Relaxed structures: Fm-3m Pd(110) on P21/m TiS3(001)

3 cells of Pd(110) on 2 of TiS3(001), with [1-1-2] along [100]; the film is strained by +4.5% and +0.8% in the plane and −2.1% along its normal. The learned potential PET-MAD placed the film on the substrate, for up to three pairs of terminations. DFT then relaxed up to 6 Å on each side of the interface, with the rest of the substrate held and the rest of the film rigid, and the same atoms of each slab alone.

The interface (Pd27S36Ti12), relaxed in r2SCAN+rVV10:
75
Lattice="0 4.9879 0 -6.8057 0 0 0 0 50.4" pbc="T T F"
S -5.961 1.92 7.367
S -2.558 1.92 7.367
S -5.95 4.876 7.363
S -2.547 4.876 7.363
Ti -4.253 0.905 8.863
Ti -0.851 0.905 8.863
S -4.253 3.399 9.763
S -0.85 3.399 9.763
S -5.954 0.9 10.627
S -2.551 0.9 10.627
Ti -5.955 3.394 11.523
Ti -2.552 3.394 11.523
S -4.253 2.369 13.011
S -0.851 2.369 13.011
S -4.253 4.398 13.039
S -0.851 4.398 13.039
S -5.955 1.03 16.073
S -2.552 1.03 16.073
S -5.955 3.06 16.1
S -2.552 3.06 16.1
Ti -4.253 2.034 17.589
Ti -0.851 2.034 17.589
S -4.253 4.532 18.486
S -0.851 4.532 18.486
S -5.955 2.034 19.362
S -2.552 2.034 19.362
Ti -5.955 4.531 20.259
Ti -2.552 4.531 20.259
S -4.253 3.506 21.748
S -0.851 3.506 21.748
S -4.253 0.547 21.776
S -0.851 0.547 21.776
S -5.955 2.167 24.81
S -2.552 2.167 24.81
S -5.955 4.196 24.837
S -2.552 4.196 24.837
Ti -4.253 3.171 26.326
Ti -0.851 3.171 26.326
S -4.253 0.68 27.204
S -0.851 0.679 27.248
S -5.952 3.171 28.095
S -2.553 3.17 28.095
Ti -5.902 0.661 28.993
Ti -2.605 0.697 28.993
S -4.198 1.873 30.438
S -4.308 4.469 30.428
S -0.731 1.705 30.514
S -0.968 4.638 30.506
Pd -4.231 0.664 32.437
Pd -6.572 2.298 32.512
Pd -1.889 4.024 32.516
Pd -4.231 3.159 33.742
Pd -1.978 1.494 33.822
Pd -6.483 4.827 33.823
Pd -4.233 0.668 35.127
Pd -6.494 2.346 35.157
Pd -1.973 3.979 35.157
Pd -1.976 1.495 36.491
Pd -4.237 3.167 36.463
Pd -6.5 4.838 36.491
Pd -4.24 0.676 37.83
Pd -6.509 2.338 37.83
Pd -1.972 4.001 37.83
Pd -1.97 1.508 39.144
Pd -4.239 3.171 39.144
Pd -6.507 4.833 39.144
Pd -4.235 0.677 40.476
Pd -6.504 2.34 40.476
Pd -1.967 4.002 40.476
Pd -1.964 1.505 41.872
Pd -4.233 3.168 41.872
Pd -6.501 4.831 41.872
Pd -4.232 0.673 43.082
Pd -6.5 2.336 43.082
Pd -1.963 3.999 43.082

The strained slab of Fm-3m Pd(110) alone (Pd27), relaxed in r2SCAN+rVV10:
27
Lattice="0 4.9879 0 -6.8057 0 0 0 0 24" pbc="T T F"
Pd -4.239 0.676 6.765
Pd -6.508 2.339 6.765
Pd -1.971 4.002 6.765
Pd -1.972 1.508 7.936
Pd -4.24 3.171 7.936
Pd -6.509 4.833 7.936
Pd -4.243 0.677 9.359
Pd -6.512 2.34 9.359
Pd -1.975 4.003 9.359
Pd -1.976 1.509 10.664
Pd -4.245 3.172 10.664
Pd -6.513 4.835 10.664
Pd -4.245 0.678 12.01
Pd -6.514 2.341 12.01
Pd -1.977 4.003 12.01
Pd -1.975 1.51 13.323
Pd -4.244 3.173 13.323
Pd -6.512 4.836 13.323
Pd -4.24 0.679 14.656
Pd -6.509 2.342 14.656
Pd -1.972 4.005 14.656
Pd -1.969 1.508 16.052
Pd -4.238 3.171 16.052
Pd -6.506 4.833 16.052
Pd -4.237 0.676 17.262
Pd -6.505 2.338 17.262
Pd -1.968 4.001 17.262
